Relaxed structures from a DFT study of Sb on C's site in B4C (Cm)

They can include metastable forms and reference structures, such as a clean host or a free molecule. Learned potentials proposed many of the starting structures, and made any amorphous part.

A periodic cell (B96C23Sb, charge +1), relaxed in r2SCAN:
120
Lattice="-4.8622 0 8.8409 -8.7521 -5.594 -0.0004 8.7521 -5.594 0.0004" pbc="T T T"
B -4.344 -8.41 0.011
B -0.007 -5.597 0.005
B -4.344 -2.784 0.011
B 0.932 -9.735 0.412
B 0.934 -1.458 0.411
B -3.479 -6.967 0.544
B 0.865 -7.029 0.528
B 5.268 -6.945 0.536
B -3.477 -4.224 0.543
B 0.863 -4.163 0.528
B 5.27 -4.247 0.536
B -6.294 -6.51 1.242
B -6.294 -4.685 1.24
B -0.516 -10.25 1.266
B -1.969 -9.297 1.339
B -1.969 -1.9 1.335
B -0.516 -0.942 1.267
B -4.91 -7.499 1.409
B -1.982 -7.497 1.358
B 3.82 -7.478 1.437
B -0.574 -6.501 1.441
B 2.381 -6.5 1.357
B -0.574 -4.689 1.438
B 2.381 -4.695 1.355
B -4.91 -3.692 1.411
B -1.982 -3.699 1.359
B 3.821 -3.712 1.441
B 1.045 -9.73 2.125
B 1.047 -1.463 2.124
B -3.428 -6.975 2.284
B 0.933 -7.022 2.279
B 5.335 -6.968 2.284
B -3.426 -4.218 2.283
B 0.932 -4.17 2.279
B 5.336 -4.224 2.284
B -8.51 -5.597 2.434
B -6.818 -5.596 2.642
B -2.549 -8.39 2.802
B 1.805 -5.596 2.801
B -2.55 -2.802 2.801
B -4.353 -8.394 2.904
B 0.012 -5.596 2.917
B -4.354 -2.799 2.903
C 1.045 -8.437 3.073
C -3.315 -5.597 3.107
C 5.393 -5.597 3.103
C 1.045 -2.756 3.075
B -0.298 -8.35 3.57
B -4.657 -5.596 3.592
B 4.048 -5.597 3.558
B -0.299 -2.841 3.57
C -1.63 -8.34 4.117
C -6.018 -5.596 4.05
C 2.731 -5.595 4.101
C -1.632 -2.851 4.115
Sb -9.212 -5.597 4.228
C -5.098 -8.388 4.389
B 1.912 -8.406 4.419
B -2.454 -5.597 4.434
C -0.712 -5.595 4.411
C -5.098 -2.803 4.388
B 1.912 -2.788 4.419
B 6.132 -5.599 4.502
B -5.967 -6.954 4.94
B 2.791 -6.966 4.939
B -5.966 -4.24 4.939
B 2.793 -4.226 4.939
B -1.571 -6.998 4.963
B -1.574 -4.194 4.963
B -1.708 -9.617 5.06
B -1.709 -1.573 5.056
B -4.466 -9.28 5.776
B -4.447 -7.485 5.755
B -0.061 -6.494 5.781
B -0.06 -4.701 5.779
B -4.448 -3.712 5.756
B -4.467 -1.916 5.773
B -3.072 -10.269 5.91
B -7.371 -7.522 5.924
B 1.359 -7.48 5.857
B -3.018 -6.501 5.871
B -3.019 -4.691 5.868
B -7.372 -3.668 5.925
B 1.359 -3.711 5.859
B -3.072 -0.922 5.912
B -8.791 -6.628 6.031
B -8.793 -4.563 6.029
B -5.868 -6.966 6.699
B -1.491 -7.01 6.71
B 2.872 -6.976 6.679
B -5.869 -4.227 6.698
B -1.492 -4.182 6.71
B 2.873 -4.217 6.679
B -1.538 -9.738 6.769
B -1.537 -1.454 6.767
B -4.998 -8.381 7.2
B -0.614 -5.595 7.23
B -4.999 -2.811 7.2
B -6.767 -8.41 7.345
B -11.169 -5.597 7.336
B -9.384 -5.594 7.305
B -2.416 -5.597 7.343
B -6.767 -2.783 7.345
C -5.747 -5.597 7.529
C 3.023 -5.597 7.46
C -1.348 -8.359 7.566
C -1.346 -2.833 7.564
B -2.692 -8.327 8.001
B -7.082 -5.597 8.029
B 1.69 -5.595 7.971
B -2.692 -2.864 7.996
C -4.038 -8.354 8.458
C 0.358 -5.595 8.504
C -4.037 -2.838 8.457
C -8.412 -5.595 8.561
B 3.931 -5.598 8.727
C -7.488 -8.398 8.828
C -11.852 -5.595 8.753
C -3.137 -5.595 8.83
C -7.488 -2.793 8.827

A periodic cell (B96C23Sb, charge -1), relaxed in r2SCAN:
120
Lattice="-4.8622 0 8.8409 -8.7521 -5.594 -0.0004 8.7521 -5.594 0.0004" pbc="T T T"
B -4.346 -8.403 0.014
B 0.92 -9.735 0.438
B 0.922 -1.445 0.448
B 0.864 -7.023 0.517
B 5.27 -6.953 0.527
B -3.477 -4.249 0.541
B 0.854 -4.173 0.525
B 5.265 -4.239 0.537
B -3.481 -6.951 0.551
B -0.524 -10.254 1.316
B -6.308 -6.501 1.265
B -6.306 -4.681 1.259
B -1.974 -1.901 1.342
B -0.527 -0.93 1.319
B -1.981 -9.29 1.354
B -4.921 -7.496 1.41
B -1.994 -7.493 1.352
B 3.817 -7.477 1.419
B -0.584 -6.504 1.436
B 2.377 -6.499 1.354
B -0.581 -4.691 1.438
B 2.376 -4.7 1.353
B -4.913 -3.687 1.405
B -1.985 -3.701 1.363
B 3.81 -3.71 1.436
B 1.028 -9.735 2.15
B 1.032 -1.449 2.165
B -3.443 -6.972 2.28
B 0.926 -7.024 2.281
B 5.327 -6.963 2.272
B -3.429 -4.207 2.282
B 0.932 -4.174 2.278
B 5.321 -4.221 2.277
B -8.545 -5.603 2.537
B -6.832 -5.59 2.668
B -2.576 -8.37 2.788
B 1.816 -5.599 2.802
B -2.551 -2.79 2.801
B -4.371 -8.398 2.898
B 0.016 -5.594 2.909
B -4.355 -2.785 2.891
C 1.015 -8.433 3.101
C -3.312 -5.587 3.108
C 5.395 -5.594 3.067
C 1.042 -2.768 3.085
B -0.344 -8.389 3.615
B -4.649 -5.599 3.593
B -0.301 -2.763 3.594
B 4.104 -5.604 3.663
C -1.699 -8.291 4.101
C -6.002 -5.594 4.065
C 2.739 -5.594 4.107
C -1.632 -2.808 4.119
C -5.107 -8.391 4.393
B 1.918 -8.403 4.431
B -2.445 -5.571 4.432
C -0.704 -5.583 4.407
Sb -9.137 -5.362 4.404
C -5.091 -2.785 4.379
B 1.907 -2.796 4.432
B 6.112 -5.571 4.483
B 2.79 -6.959 4.948
B -5.908 -4.221 4.95
B -1.867 -9.589 5.016
B -5.968 -6.96 4.953
B -1.582 -6.976 4.954
B -1.557 -4.166 4.959
B 2.781 -4.236 4.952
B -1.676 -1.49 5.033
B -4.487 -9.283 5.776
B -4.449 -7.482 5.756
B -0.062 -6.499 5.779
B -0.055 -4.704 5.778
B -4.393 -3.675 5.755
B -4.448 -1.893 5.757
B -3.141 -10.292 5.875
B -7.373 -7.562 5.943
B 1.367 -7.494 5.866
B -3.018 -6.485 5.87
B -2.994 -4.671 5.864
B 1.368 -3.729 5.873
B -3.093 -0.891 5.874
B -7.28 -3.68 5.958
B -8.764 -6.655 6.085
B -8.317 -4.915 6.357
B -1.491 -7.011 6.704
B 2.886 -6.97 6.69
B -5.857 -6.946 6.706
B -10.133 -4.166 6.66
B -5.75 -4.219 6.702
B -1.484 -4.181 6.709
B 2.871 -4.215 6.697
B -1.534 -1.449 6.761
B -4.989 -8.376 7.207
B -0.616 -5.598 7.226
B -4.945 -2.79 7.197
B -11.204 -5.579 7.315
B -2.42 -5.597 7.341
B -6.758 -8.406 7.359
B -9.482 -5.631 7.403
B -6.713 -2.78 7.354
C -1.314 -8.388 7.516
C -5.784 -5.576 7.515
C 3.026 -5.596 7.484
B -7.3 -5.488 7.6
C -1.344 -2.841 7.56
B -2.661 -8.401 7.96
B 1.688 -5.592 7.978
B -2.68 -2.831 8.006
C -4.005 -8.363 8.458
C 0.355 -5.593 8.501
C -4.019 -2.819 8.483
C -8.438 -5.617 8.609
C -7.488 -8.387 8.835
C -11.867 -5.587 8.762
B -4.937 -5.602 8.834
C -3.155 -5.595 8.825
B 3.919 -5.592 8.767
B -9.202 -2.792 8.835
C -7.469 -2.806 8.828

A periodic cell (B96C23Sb, atomic moments summing to 0.7 μB), relaxed in r2SCAN:
120
Lattice="-4.8622 0 8.8409 -8.7521 -5.594 -0.0004 8.7521 -5.594 0.0004" pbc="T T T"
B -4.343 -8.404 0.016
B -4.341 -2.788 0.002
B 0.924 -9.732 0.432
B 0.927 -1.449 0.44
B 0.856 -7.02 0.52
B 5.27 -6.949 0.532
B -3.479 -4.238 0.547
B 0.849 -4.171 0.525
B 5.268 -4.242 0.538
B -3.474 -6.956 0.552
B -0.52 -10.252 1.303
B -6.301 -6.503 1.26
B -6.3 -4.68 1.255
B -1.972 -1.899 1.344
B -0.522 -0.935 1.305
B -1.975 -9.293 1.351
B -4.914 -7.496 1.413
B -1.989 -7.494 1.356
B 3.816 -7.475 1.426
B -0.587 -6.503 1.439
B 2.373 -6.497 1.353
B -0.585 -4.689 1.441
B 2.373 -4.698 1.352
B -4.912 -3.685 1.411
B -1.986 -3.698 1.367
B 3.813 -3.711 1.44
B 1.036 -9.733 2.143
B 1.04 -1.455 2.154
B -3.436 -6.972 2.284
B 0.926 -7.021 2.28
B 5.329 -6.964 2.28
B -3.428 -4.21 2.286
B 0.93 -4.172 2.277
B 5.327 -4.222 2.283
B -8.529 -5.602 2.502
B -6.824 -5.591 2.662
B -2.565 -8.376 2.792
B 1.805 -5.596 2.801
B -2.551 -2.792 2.805
B -4.362 -8.396 2.903
B 0.012 -5.594 2.913
B -4.355 -2.789 2.898
C 1.03 -8.435 3.094
C -3.311 -5.59 3.11
C 5.397 -5.596 3.092
C 1.048 -2.766 3.082
B -0.323 -8.359 3.59
B -4.649 -5.599 3.595
B 4.066 -5.605 3.59
B -0.296 -2.792 3.582
C -1.669 -8.305 4.108
C -6.005 -5.593 4.063
C 2.734 -5.596 4.103
C -1.626 -2.822 4.119
Sb -9.17 -5.43 4.337
C -5.099 -8.39 4.393
B -2.445 -5.578 4.434
C -0.704 -5.587 4.411
B -6.835 -2.812 4.431
C -5.091 -2.79 4.384
B 1.913 -2.795 4.428
B 6.129 -5.58 4.493
B -5.965 -6.958 4.949
B 2.794 -6.962 4.945
B -5.918 -4.226 4.948
B 2.796 -4.231 4.948
B -1.853 -9.588 5.011
B -1.575 -6.98 4.961
B -1.557 -4.175 4.962
B -1.67 -1.521 5.042
B -4.47 -9.277 5.785
B -4.446 -7.479 5.758
B -0.058 -6.499 5.785
B -0.052 -4.705 5.781
B -4.401 -3.682 5.755
B -4.448 -1.896 5.763
B -3.097 -10.281 5.91
B -7.369 -7.55 5.936
B 1.367 -7.491 5.869
B -3.016 -6.488 5.87
B -2.997 -4.676 5.865
B 1.37 -3.725 5.869
B -3.07 -0.909 5.893
B -7.289 -3.681 5.966
B -8.775 -6.648 6.065
B -8.474 -4.815 6.27
B -1.491 -7.011 6.709
B 2.887 -6.968 6.688
B -5.863 -6.95 6.702
B -10.186 -4.163 6.703
B -5.769 -4.216 6.699
B -1.483 -4.182 6.711
B 2.878 -4.214 6.693
B -1.542 -1.456 6.77
B -4.991 -8.372 7.208
B -0.614 -5.597 7.231
B -4.953 -2.791 7.2
B -11.193 -5.586 7.331
B -2.42 -5.596 7.342
B -6.759 -8.406 7.356
B -9.455 -5.634 7.393
B -6.72 -2.774 7.358
C -1.329 -8.381 7.535
C -5.797 -5.575 7.511
C 3.027 -5.593 7.479
C -1.343 -2.841 7.565
B -7.281 -5.477 7.669
B -2.673 -8.366 7.985
B 1.69 -5.591 7.978
B -2.681 -2.848 8.012
C -4.019 -8.357 8.463
C 0.358 -5.593 8.505
C -4.023 -2.824 8.479
C -8.435 -5.609 8.606
C -7.486 -8.389 8.835
C -11.863 -5.589 8.764
B -4.94 -5.598 8.836
C -3.16 -5.594 8.823
B 3.923 -5.593 8.757
C -7.473 -2.8 8.832

A periodic cell (B96C23Sb, charge +1), relaxed in r2SCAN:
120
Lattice="-4.8622 0 8.8409 -8.7521 -5.594 -0.0004 8.7521 -5.594 0.0004" pbc="T T T"
B -4.386 -8.372 0.007
B -4.386 -2.821 0.009
B 0.816 -9.74 0.48
B -3.467 -6.967 0.493
B 0.881 -7.026 0.527
B 5.209 -6.965 0.539
B -3.461 -4.224 0.494
B 0.879 -4.162 0.528
B 5.212 -4.226 0.537
B 0.816 -1.448 0.481
B -2.026 -9.288 1.328
B -1.976 -7.5 1.315
B -6.457 -6.489 1.266
B -6.456 -4.705 1.265
B -1.973 -3.69 1.315
B -2.025 -1.903 1.328
B -0.64 -10.268 1.381
B -0.562 -6.503 1.425
B 2.381 -6.502 1.36
B -0.561 -4.685 1.424
B 2.381 -4.691 1.357
B -0.64 -0.918 1.384
B 3.793 -7.511 1.468
B -4.954 -7.409 1.456
B -4.95 -3.783 1.463
B 3.793 -3.68 1.467
B 0.852 -9.731 2.21
B 0.854 -1.457 2.21
B -3.351 -6.973 2.256
B 0.939 -7.013 2.276
B 5.312 -6.969 2.281
B -3.341 -4.213 2.257
B 0.938 -4.178 2.276
B 5.313 -4.22 2.28
B -7.19 -5.596 2.554
B -4.334 -5.586 2.682
B -2.549 -8.405 2.806
B -8.846 -5.594 2.833
B 1.819 -5.594 2.799
B -2.547 -2.781 2.807
B -4.336 -8.419 2.943
B 0.028 -5.595 2.919
B -4.334 -2.771 2.944
C -2.977 -5.591 3.045
C 1.073 -8.392 3.095
C 5.446 -5.594 3.101
C 1.073 -2.799 3.093
B -0.267 -8.382 3.576
B 4.104 -5.595 3.579
B -0.265 -2.807 3.577
Sb -5.846 -5.591 4.013
C -1.601 -8.386 4.089
C 2.769 -5.594 4.086
C -1.6 -2.798 4.091
C -5.04 -8.496 4.445
B 1.919 -8.31 4.437
C -9.468 -5.592 4.371
B -2.376 -5.595 4.444
C -0.66 -5.592 4.437
B 1.918 -2.879 4.434
C -5.039 -2.692 4.447
B -2.433 -0.001 4.423
B -1.554 -9.751 4.945
B -1.549 -1.435 4.945
B -1.534 -7.033 4.967
B 2.818 -6.909 4.966
B 2.821 -4.279 4.965
B -1.539 -4.153 4.969
B -5.878 -7.249 5.08
B -5.877 -3.938 5.086
B -4.41 -9.355 5.809
B -4.375 -7.574 5.825
B -8.784 -6.5 5.759
B -0.042 -6.485 5.801
B -8.785 -4.689 5.756
B -0.043 -4.705 5.799
B -4.374 -3.618 5.829
B -4.408 -1.836 5.808
B -2.984 -10.294 5.862
B -7.378 -7.542 5.887
B 1.372 -7.439 5.879
B -2.998 -6.511 5.862
B -2.999 -4.678 5.861
B 1.371 -3.747 5.878
B -7.378 -3.644 5.891
B -2.983 -0.893 5.864
B -1.474 -9.766 6.693
B -5.852 -7.023 6.749
B -1.482 -7.019 6.711
B 2.881 -6.941 6.712
B -1.485 -4.17 6.712
B 2.881 -4.247 6.711
B -1.471 -1.421 6.693
B -5.85 -4.164 6.751
B -4.984 -8.432 7.246
B -9.348 -5.593 7.205
B -0.622 -5.594 7.236
B -4.983 -2.755 7.247
B -11.155 -5.594 7.307
B -2.408 -5.596 7.334
B -6.788 -8.431 7.351
B -6.788 -2.757 7.352
C -1.358 -8.401 7.531
C -5.708 -5.595 7.501
C 2.96 -5.594 7.529
C -1.359 -2.788 7.529
B -2.703 -8.39 7.995
B -7.05 -5.595 7.975
B 1.626 -5.599 8.019
B -2.704 -2.796 7.995
C -4.038 -8.384 8.507
C -8.388 -5.594 8.488
C 0.295 -5.596 8.544
C -4.04 -2.802 8.508
C -7.523 -8.42 8.812
C -11.939 -5.594 8.755
B -4.851 -5.595 8.838
C -3.118 -5.593 8.823
B 3.839 -5.596 8.812
C -7.524 -2.766 8.814

A periodic cell (B96C23Sb, charge -1), relaxed in r2SCAN:
120
Lattice="-4.8622 0 8.8409 -8.7521 -5.594 -0.0004 8.7521 -5.594 0.0004" pbc="T T T"
B -4.41 -8.368 0.043
B 0.011 -5.593 0.006
B -4.412 -2.82 0.06
B 0.811 -9.741 0.506
B -3.454 -6.974 0.488
B 0.88 -7.023 0.537
B -3.413 -4.205 0.483
B 0.883 -4.163 0.535
B 0.808 -1.447 0.498
B 5.212 -6.936 0.559
B 5.205 -4.239 0.557
B -2.036 -9.312 1.316
B -1.971 -7.511 1.323
B -6.453 -6.499 1.292
B -6.442 -4.719 1.285
B -1.945 -3.657 1.33
B -2.031 -1.861 1.303
B -0.643 -10.278 1.383
B 3.81 -7.471 1.447
B -0.563 -6.501 1.434
B 2.392 -6.496 1.36
B -0.554 -4.676 1.432
B 2.391 -4.691 1.359
B -0.648 -0.902 1.381
B -4.943 -7.38 1.486
B -4.907 -3.92 1.516
B 3.798 -3.695 1.46
B 0.871 -9.736 2.219
B -3.325 -6.942 2.245
B -3.266 -4.232 2.244
B 0.865 -1.46 2.216
B 0.943 -7.008 2.279
B 5.296 -6.969 2.287
B 0.945 -4.177 2.28
B 5.303 -4.208 2.292
B -4.38 -5.533 2.52
B -7.182 -5.604 2.59
B -2.541 -8.397 2.793
B -8.838 -5.597 2.846
B 1.821 -5.592 2.803
B -2.526 -2.779 2.79
B -4.351 -8.389 2.938
B 0.029 -5.591 2.923
B -4.348 -2.795 2.926
C -2.966 -5.588 2.989
C 1.071 -8.386 3.099
C 5.449 -5.59 3.116
C 1.075 -2.804 3.105
B -0.271 -8.386 3.576
B 4.105 -5.603 3.574
B -0.265 -2.803 3.585
Sb -5.775 -5.593 4.004
C -1.601 -8.392 4.096
C 2.772 -5.595 4.091
C -1.595 -2.791 4.1
B 1.919 -8.306 4.445
B -11.186 -5.592 4.434
C -9.466 -5.591 4.385
B -2.415 -5.598 4.415
C -0.673 -5.595 4.439
B 1.919 -2.884 4.449
C -5.041 -8.501 4.456
C -5.038 -2.686 4.453
B -1.554 -9.751 4.958
B -1.545 -7.03 4.969
B 2.817 -6.907 4.981
B 2.82 -4.286 4.984
B -1.549 -4.159 4.965
B -1.547 -1.434 4.954
B -5.885 -7.255 5.101
B -5.885 -3.934 5.098
B -4.419 -9.369 5.829
B -4.378 -7.589 5.834
B -8.783 -6.501 5.771
B -0.051 -6.483 5.811
B -8.784 -4.69 5.767
B -0.051 -4.707 5.804
B -4.383 -3.611 5.836
B -4.417 -1.83 5.824
B -2.982 -10.295 5.875
B -7.38 -7.548 5.905
B 1.368 -7.435 5.886
B -3.007 -6.511 5.86
B -3.008 -4.678 5.853
B 1.367 -3.752 5.892
B -7.382 -3.64 5.897
B -2.983 -0.891 5.875
B -1.472 -9.767 6.706
B -1.49 -7.02 6.719
B 2.87 -6.936 6.732
B 2.87 -4.257 6.734
B -1.495 -4.168 6.712
B -1.47 -1.42 6.703
B -5.85 -7.03 6.764
B -5.855 -4.16 6.757
B -9.342 -5.592 7.214
B -0.626 -5.59 7.242
B -4.986 -8.441 7.259
B -11.151 -5.595 7.322
B -2.414 -5.594 7.331
B -4.99 -2.753 7.256
B -6.794 -8.437 7.365
B -6.799 -2.757 7.359
C -1.36 -8.405 7.546
C -5.7 -5.594 7.506
C -1.365 -2.786 7.54
C 2.949 -5.597 7.555
B -2.697 -8.393 8.032
B -7.042 -5.592 7.982
B -2.705 -2.791 8.018
B 1.65 -5.614 8.177
C -4.04 -8.384 8.522
C -8.375 -5.594 8.483
C 0.268 -5.584 8.548
C -4.044 -2.802 8.518
C -7.519 -8.404 8.818
C -11.914 -5.594 8.777
C -3.118 -5.593 8.827
B 3.86 -5.592 8.817
C -7.525 -2.785 8.805

A periodic cell (B96C23Sb, atomic moments summing to 0.6 μB), relaxed in r2SCAN:
120
Lattice="-4.8622 0 8.8409 -8.7521 -5.594 -0.0004 8.7521 -5.594 0.0004" pbc="T T T"
B -4.399 -8.373 0.019
B -4.397 -2.815 0.019
B 0.814 -9.743 0.485
B -3.46 -6.975 0.486
B 0.879 -7.026 0.523
B 5.212 -6.954 0.538
B -3.455 -4.212 0.487
B 0.877 -4.163 0.523
B 5.212 -4.235 0.538
B 0.815 -1.447 0.483
B -2.031 -9.305 1.315
B -1.97 -7.513 1.312
B -6.452 -6.492 1.273
B -6.45 -4.703 1.272
B 2.384 -4.693 1.349
B -1.968 -3.677 1.313
B -2.028 -1.888 1.314
B -0.643 -10.276 1.376
B 3.796 -7.496 1.449
B -0.563 -6.506 1.422
B 2.383 -6.499 1.35
B -0.563 -4.683 1.42
B -0.642 -0.913 1.378
B -4.947 -7.401 1.466
B -4.945 -3.789 1.467
B 3.795 -3.692 1.45
B 0.854 -9.735 2.208
B -3.324 -6.961 2.244
B -3.322 -4.226 2.243
B 0.858 -1.456 2.208
B 0.939 -7.011 2.27
B 5.309 -6.972 2.278
B 0.938 -4.178 2.269
B 5.308 -4.216 2.278
B -7.186 -5.597 2.566
B -4.359 -5.596 2.604
B -2.542 -8.405 2.79
B -8.844 -5.596 2.833
B 1.818 -5.594 2.793
B -2.54 -2.784 2.79
B -4.344 -8.403 2.929
B 0.025 -5.595 2.913
B -4.341 -2.787 2.926
C -2.957 -5.593 3
C 1.069 -8.39 3.089
C 5.447 -5.594 3.101
C 1.07 -2.802 3.09
B -0.271 -8.385 3.569
B 4.104 -5.596 3.567
B -0.269 -2.806 3.573
Sb -5.805 -5.599 3.995
C -1.602 -8.391 4.087
C 2.769 -5.595 4.081
C -1.601 -2.797 4.088
C -5.043 -8.493 4.442
B 1.917 -8.313 4.432
C -9.47 -5.593 4.372
B -2.402 -5.596 4.42
C -0.669 -5.595 4.43
B 6.315 -5.595 4.423
B 1.918 -2.877 4.432
C -5.043 -2.693 4.44
B -1.556 -9.753 4.945
B -1.552 -1.436 4.943
B -1.542 -7.031 4.958
B 2.816 -6.912 4.961
B 2.82 -4.279 4.962
B -1.545 -4.159 4.959
B -5.887 -7.244 5.08
B -5.884 -3.943 5.081
B -4.414 -9.358 5.808
B -4.381 -7.577 5.819
B -8.786 -6.502 5.758
B -0.048 -6.485 5.796
B -8.787 -4.691 5.755
B -0.048 -4.707 5.793
B -4.38 -3.618 5.821
B -4.413 -1.837 5.803
B -2.986 -10.296 5.862
B -7.381 -7.544 5.887
B 1.369 -7.44 5.873
B -3.003 -6.511 5.855
B -3.004 -4.679 5.852
B 1.368 -3.749 5.874
B -7.381 -3.645 5.886
B -2.986 -0.893 5.864
B -1.475 -9.769 6.693
B -5.855 -7.026 6.747
B -1.487 -7.019 6.705
B 2.877 -6.942 6.71
B -5.855 -4.164 6.744
B -1.489 -4.171 6.705
B 2.877 -4.25 6.71
B -1.474 -1.422 6.692
B -4.986 -8.434 7.243
B -9.347 -5.594 7.204
B -0.624 -5.594 7.23
B -4.985 -2.756 7.241
B -6.792 -8.434 7.349
B -11.155 -5.596 7.309
B -2.41 -5.596 7.327
B -6.792 -2.758 7.348
C -1.361 -8.402 7.527
C -5.71 -5.595 7.497
C 2.958 -5.597 7.529
C -1.362 -2.788 7.527
B -2.703 -8.393 8.001
B -7.052 -5.594 7.977
B -2.705 -2.795 8
B 1.632 -5.596 8.053
C -4.041 -8.386 8.506
C -8.387 -5.593 8.484
C 0.288 -5.593 8.535
C -4.043 -2.801 8.505
C -7.521 -8.415 8.806
C -11.93 -5.594 8.76
B -4.855 -5.596 8.835
C -3.121 -5.594 8.817
B 3.845 -5.597 8.809
C -7.522 -2.77 8.805

A periodic cell (B96C23Sb, charge +3), relaxed in r2SCAN:
120
Lattice="-4.8622 0 8.8409 -8.7521 -5.594 -0.0004 8.7521 -5.594 0.0004" pbc="T T T"
B 4.367 -2.807 0.003
B 0.821 -9.762 0.482
B -3.524 -6.955 0.534
B 0.841 -7.044 0.516
B 5.221 -6.956 0.514
B -3.527 -4.249 0.484
B 0.839 -4.166 0.517
B 5.22 -4.239 0.537
B 0.828 -1.46 0.474
B -6.416 -6.521 1.237
B -6.421 -4.707 1.235
B -2.024 -9.297 1.346
B 2.348 -6.492 1.33
B 2.354 -4.694 1.341
B -2.027 -3.714 1.319
B -2.019 -1.902 1.306
B -0.611 -10.286 1.406
B -4.979 -7.487 1.418
B -2.022 -7.492 1.362
B 3.766 -7.468 1.388
B -0.601 -6.515 1.43
B -0.605 -4.7 1.43
B -5.001 -3.703 1.399
B 3.777 -3.708 1.44
B -0.603 -0.927 1.408
B 0.903 -9.763 2.214
B -3.504 -4.215 2.241
B 0.901 -1.462 2.212
B -3.467 -6.96 2.297
B 0.926 -7.031 2.256
B 5.281 -6.952 2.259
B 0.91 -4.186 2.269
B 5.297 -4.226 2.276
B -7.042 -5.614 2.55
B -2.614 -2.791 2.745
B -2.58 -8.395 2.803
B 1.799 -5.603 2.784
B -4.374 -8.423 2.928
B -8.761 -5.616 2.863
B 0.014 -5.627 2.896
B -4.445 -2.731 2.875
C 1.066 -8.407 3.071
C 5.432 -5.605 3.096
C 1.053 -2.803 3.1
C -3.456 -5.537 3.179
B -0.283 -8.43 3.529
B -0.31 -2.906 3.483
B 4.088 -5.578 3.576
Sb -5.504 -5.639 3.872
C -1.611 -8.423 4.076
C 2.744 -5.602 4.07
B -3.01 -4.094 4.05
C -1.654 -2.862 4.083
C -5.067 -8.523 4.436
B 1.89 -8.343 4.411
B -2.434 -5.709 4.442
C -0.679 -5.662 4.4
C -9.45 -5.63 4.365
B 1.911 -2.884 4.431
C -5.106 -2.674 4.394
B -2.429 -0.024 4.398
B -1.553 -9.785 4.931
B -1.569 -1.464 4.943
B -1.54 -7.109 4.961
B 2.785 -6.909 4.951
B 2.806 -4.293 4.963
B -1.473 -4.245 4.969
B -5.887 -4.004 5.007
B -5.88 -7.234 5.054
B -8.788 -4.728 5.743
B -4.405 -3.569 5.701
B -2.987 -10.316 5.841
B -4.419 -9.382 5.8
B -4.398 -7.607 5.819
B -8.793 -6.537 5.75
B -0.058 -6.528 5.786
B -0.017 -4.753 5.8
B -2.971 -4.719 5.845
B -7.372 -3.707 5.848
B -4.428 -1.818 5.778
B -2.992 -0.908 5.842
B -7.382 -7.539 5.869
B 1.361 -7.484 5.863
B -3.019 -6.556 5.876
B 1.37 -3.751 5.876
B -5.859 -7.036 6.735
B -1.507 -7.047 6.707
B 2.871 -6.961 6.699
B 2.873 -4.265 6.714
B -10.231 -4.199 6.676
B -5.834 -4.21 6.696
B -1.49 -4.186 6.713
B -1.485 -1.448 6.685
B -4.993 -8.453 7.242
B -9.359 -5.62 7.197
B -0.638 -5.611 7.234
B -4.963 -2.773 7.209
B -11.163 -5.616 7.292
B -6.771 -2.811 7.33
B -6.793 -8.428 7.358
B -2.432 -5.62 7.354
C -1.376 -8.42 7.508
C -5.729 -5.606 7.477
C 2.968 -5.621 7.531
C -1.364 -2.816 7.514
B -2.718 -8.433 8
B -7.077 -5.627 7.96
B 1.636 -5.588 8.015
B -2.697 -2.791 8.024
C -4.053 -8.402 8.507
C -8.412 -5.609 8.494
C 0.297 -5.595 8.515
C -4.05 -2.816 8.488
C -11.928 -5.611 8.74
C -7.526 -8.402 8.833
B -0.51 -8.402 8.822
B -4.896 -5.607 8.83
C -3.168 -5.599 8.817
B 3.853 -5.613 8.815
C -7.517 -2.81 8.81
